Relaxed structures: Ca5As4P4

One point defect at a time was put into Ca5As4P4: Ca vacancy (site 2 of 3); As vacancy; Li interstitial. The perfect cell has 26 atoms. Its lattice was held, and the atoms relaxed.

Ca5As4P4 (C2/m), relaxed in r2SCAN:
{"group": "C2/m", "cell": {"a": 7.039, "b": 12.192, "c": 7.624, "beta": 108.37}, "sites": [["As", "8j", 0.2349, 0.3438, 0.7407], ["Ca", "2a", 0, 0, 0], ["Ca", "4g", 0, 0.3296, 0], ["Ca", "4h", 0, 0.1619, 0.5], ["P", "4i", 0.0461, 0.5, 0.6606], ["P", "4i", 0.2208, 0.5, 0.2599]]}

Ca5As4P4 (C2/m), relaxed in PBEsol:
{"group": "C2/m", "cell": {"a": 6.965, "b": 12.075, "c": 7.538, "beta": 108.36}, "sites": [["As", "8j", 0.236, 0.3421, 0.7402], ["Ca", "2a", 0, 0, 0], ["Ca", "4g", 0, 0.3296, 0], ["Ca", "4h", 0, 0.1611, 0.5], ["P", "4i", 0.046, 0.5, 0.6617], ["P", "4i", 0.2243, 0.5, 0.2581]]}

A neutral Ca vacancy (site 2 of 3) in Ca5As4P4 (C2/m), 26-atom cell, spin-polarized, relaxed in r2SCAN:
25
Lattice="-7.0391 0 0.0063 -3.5196 6.0958 0.0031 -2.2455 0 -14.469" pbc="T T T"
As -8.025 1.906 -12.603
As -11.412 4.194 -12.615
P -4.832 0.016 -12.545
P -6.889 0.04 -11.963
Ca -3.404 1.978 -10.809
Ca -6.955 4.112 -10.841
P -10.524 6.084 -9.666
As -5.878 1.905 -9.097
As -9.381 4.185 -9.08
P -5.56 6.074 -9.104
Ca -4.642 0 -7.231
Ca -8.162 2.069 -7.228
Ca -4.642 4.002 -7.231
As -3.407 1.905 -5.365
As -6.942 4.185 -5.376
P -10.764 6.074 -5.352
P -5.8 6.084 -4.79
Ca -5.881 1.978 -3.654
Ca -9.369 4.112 -3.616
P -2.396 0.04 -2.5
P -4.453 0.016 -1.918
As -8.299 1.906 -1.853
As -4.912 4.194 -1.841
Ca -7.039 0.009 0.006
Ca -3.52 2.065 0.003

A neutral Ca vacancy (site 2 of 3) in Ca5As4P4 (C2/m), 26-atom cell, spin-polarized, relaxed in PBEsol (doubtful):
25
Lattice="-6.9646 0 0.0045 -3.4823 6.0373 0.0023 -2.2252 0 -14.308" pbc="T T T"
As -7.948 1.908 -12.474
As -4.339 4.118 -12.494
P -4.734 0.033 -12.434
P -6.799 0.026 -11.866
Ca -3.371 1.947 -10.695
Ca -6.867 4.097 -10.742
P -10.413 6.022 -9.572
As -5.813 1.912 -9.008
As -9.264 4.123 -8.989
P -5.525 6.014 -8.992
Ca -4.595 0.005 -7.152
Ca -4.595 3.966 -7.152
Ca -8.077 2.043 -7.149
As -3.377 1.912 -5.295
As -6.89 4.123 -5.31
P -10.63 6.014 -5.307
P -5.741 6.022 -4.727
Ca -5.819 1.947 -3.608
Ca -9.287 4.097 -3.557
P -2.391 0.026 -2.438
P -4.455 0.033 -1.87
As -8.207 1.908 -1.825
As -4.851 4.118 -1.81
Ca -3.482 2.066 0.002
Ca -3.482 6.025 0.002

A neutral As vacancy in Ca5As4P4 (C2/m), 26-atom cell, relaxed in r2SCAN:
25
Lattice="-7.0391 0 0.0063 -3.5196 6.0958 0.0031 -2.2455 0 -14.469" pbc="T T T"
Ca -9.282 4.032 -14.451
Ca -5.772 2.056 -14.442
As -4.496 4.2 -12.568
As -8.052 1.914 -12.527
P -8.376 6.074 -12.544
P -10.427 6.095 -11.843
Ca -3.507 1.915 -10.931
Ca -6.882 4.147 -10.923
P -10.519 6.028 -9.441
P -2.146 0.074 -9.12
As -5.884 2.026 -9.129
Ca -4.602 0.096 -7.343
Ca -4.713 4.083 -7.31
Ca -8.055 1.913 -7.167
As -3.382 1.942 -5.409
As -6.982 4.211 -5.431
P -10.736 6.013 -5.347
P -5.794 6.09 -4.82
Ca -5.841 1.976 -3.645
Ca -9.357 4.102 -3.603
P -2.39 0 -2.461
P -4.464 0.007 -1.888
As -8.277 1.897 -1.87
As -4.772 4.186 -1.88
Ca -6.991 0.001 -0.006

A neutral As vacancy in Ca5As4P4 (C2/m), 26-atom cell, relaxed in PBEsol:
25
Lattice="-6.9646 0 0.0045 -3.4823 6.0373 0.0023 -2.2252 0 -14.308" pbc="T T T"
Ca -5.715 2.042 -14.289
Ca -9.191 3.994 -14.298
As -7.976 1.916 -12.382
As -4.468 4.143 -12.424
P -8.265 6.022 -12.423
P -6.834 0 -11.72
Ca -3.468 1.904 -10.8
Ca -6.838 4.125 -10.789
P -10.396 5.962 -9.346
P -2.132 0.064 -9.012
As -5.827 2.012 -9.037
Ca -4.565 0.082 -7.245
Ca -4.654 4.034 -7.221
Ca -7.979 1.901 -7.085
As -6.915 4.142 -5.365
As -3.356 1.946 -5.346
P -10.585 5.953 -5.304
P -5.725 6.029 -4.784
Ca -5.779 1.946 -3.609
Ca -9.255 4.068 -3.561
P -2.366 0.001 -2.433
P -4.443 0.008 -1.862
As -8.176 1.899 -1.857
As -4.713 4.123 -1.867
Ca -6.931 0.001 -0.002

A neutral Li interstitial in Ca5As4P4 (C2/m), 26-atom cell, relaxed in r2SCAN:
27
Lattice="-7.0391 0 0.0063 -3.5196 6.0958 0.0031 -2.2455 0 -14.469" pbc="T T T"
Ca -9.411 4.229 -14.434
Ca -5.528 2.097 -14.341
Ca -6.076 5.923 -14.24
As -8.06 1.922 -12.734
P -4.826 0.001 -12.501
As -4.545 4.168 -12.515
P -6.938 0.022 -12.027
Ca -3.406 1.981 -10.827
Ca -6.985 4.093 -10.818
P -7.027 0.019 -9.675
P -2.068 0.004 -9.138
As -5.869 1.924 -9.13
As -9.406 4.196 -9.12
Ca -4.608 0.02 -7.279
Ca -8.143 2.067 -7.261
Ca -4.649 4.029 -7.26
As -3.34 1.933 -5.385
As -6.954 4.221 -5.382
P -10.731 6.049 -5.38
P -2.243 0 -4.811
Ca -5.833 1.978 -3.846
Ca -9.354 4.126 -3.587
P -5.88 6.094 -2.421
P -4.47 0.082 -1.906
As -8.167 1.902 -1.863
As -4.79 4.09 -1.862
Li -5.809 1.892 -0.994

A neutral Li interstitial in Ca5As4P4 (C2/m), 26-atom cell, relaxed in PBEsol:
27
Lattice="-6.9646 0 0.0045 -3.4823 6.0373 0.0023 -2.2252 0 -14.308" pbc="T T T"
Ca -9.316 4.195 -14.274
Ca -5.467 2.072 -14.184
Ca -6.004 5.86 -14.091
As -7.987 1.929 -12.593
P -4.755 0.002 -12.362
As -4.505 4.112 -12.363
P -6.868 0.027 -11.891
Ca -3.366 1.951 -10.708
Ca -6.916 4.058 -10.699
P -6.963 0.017 -9.557
As -5.797 1.924 -9.035
As -9.302 4.135 -9.018
P -5.565 6.037 -9.017
Ca -4.566 0.023 -7.196
Ca -8.055 2.042 -7.186
Ca -4.608 3.986 -7.179
As -3.305 1.94 -5.325
As -6.9 4.163 -5.323
P -10.594 5.982 -5.336
P -5.702 6.036 -4.762
Ca -5.772 1.951 -3.808
Ca -9.257 4.096 -3.549
P -2.331 -0.001 -2.397
P -4.445 0.082 -1.889
As -8.074 1.905 -1.857
As -4.731 4.034 -1.853
Li -5.749 1.879 -0.968
